Relaxed surfaces of Ge4As2Te7 (R-3m)

Miller indices refer to the conventional cell with roughly a = 4.2 Å, c = 71.6 Å. A slab's termination, or an adsorbate's site, needn't be the most stable one. Unless it was free, the lattice is the bulk crystal's, which may come from another functional.

A (0001) slab (2 As, 4 Ge and 7 Te atoms), relaxed in r2SCAN+D4 with the first 7 atoms held:
13
Lattice="4.1423 0 0 -2.0711 3.5873 0 0 0 34.8724" pbc="T T F"
Ge 0 0 12.196
Te 0 2.392 13.964
Ge 2.071 1.196 15.693
Te 0 0 17.436
Ge 0 2.392 19.18
Te 2.071 1.196 20.908
Ge 0 0 22.677
Te 0 0 7.148
As 0 2.392 8.651
Te 2.071 1.196 10.525
Te 0 2.392 24.347
As 2.071 1.196 26.221
Te 0 0 27.725
